Relaxed structures from a DFT study of gaseous RhMeF; name: fluoro(methyl)rhodium

They can include metastable forms and fragments. An ion may have rearranged or come apart. Learned potentials proposed many of the starting structures.

The neutral form of RhMeF (1 C, 1 F, 3 H and 1 Rh atoms, doublet), relaxed in ωB97X-D3(BJ):
6
pbc="F F F"
Rh 0.729 0.095 1.227
C -0.134 0.33 -0.523
H -1.223 0.297 -0.432
H 0.207 -0.424 -1.235
H 0.182 1.332 -0.859
F 0.24 -1.63 1.822

The cation of RhMeF (1 C, 1 F, 3 H and 1 Rh atoms, charge +1, triplet), relaxed in ωB97X-D3(BJ):
6
pbc="F F F"
Rh 0.109 -0.514 1.346
C -0.418 0.168 -0.434
H -1.469 0.392 -0.176
H -0.295 -0.651 -1.143
H 0.164 1.059 -0.668
F 1.911 -0.454 1.075

The anion of RhMeF (1 C, 1 F, 3 H and 1 Rh atoms, charge -1, triplet), relaxed in ωB97X-D3(BJ):
6
pbc="F F F"
Rh 0.246 -0.654 1.055
C -0.162 0.432 -0.698
H -1.242 0.593 -0.824
H 0.203 -0.097 -1.589
H 0.321 1.419 -0.675
F 0.634 -1.691 2.731
